Relaxed surfaces of TaNiIrTe2 (Pnma)

Miller indices refer to the conventional cell with roughly a = 6.7 Å, b = 3.5 Å, c = 17.4 Å. A slab's termination, or an adsorbate's site, needn't be the most stable one. Unless it was free, the lattice is the bulk crystal's, which may come from another functional.

A (001) slab (4 Ir, 4 Ni, 4 Ta and 8 Te atoms), relaxed in r2SCAN+rVV10:
20
Lattice="3.5197 0 0 0 6.6962 0 0 0 29.1257" pbc="T T F"
Te 2.64 4.057 7.438
Te 0.88 0.55 7.52
Ni 2.64 6.048 8.937
Ir 2.64 1.936 9.037
Ta 0.88 4.016 9.776
Ta 0.88 0.666 10.602
Ni 2.64 2.698 11.444
Ir 2.64 5.281 11.351
Te 2.64 0.71 12.942
Te 0.88 3.891 12.865
Te 0.88 5.987 16.184
Te 2.64 2.805 16.261
Ni 0.88 3.998 17.681
Ir 0.88 1.415 17.774
Ta 2.64 6.03 18.523
Ta 2.64 2.68 19.35
Ir 0.88 4.76 20.088
Ni 0.88 0.648 20.189
Te 2.64 6.147 21.606
Te 0.88 2.639 21.687
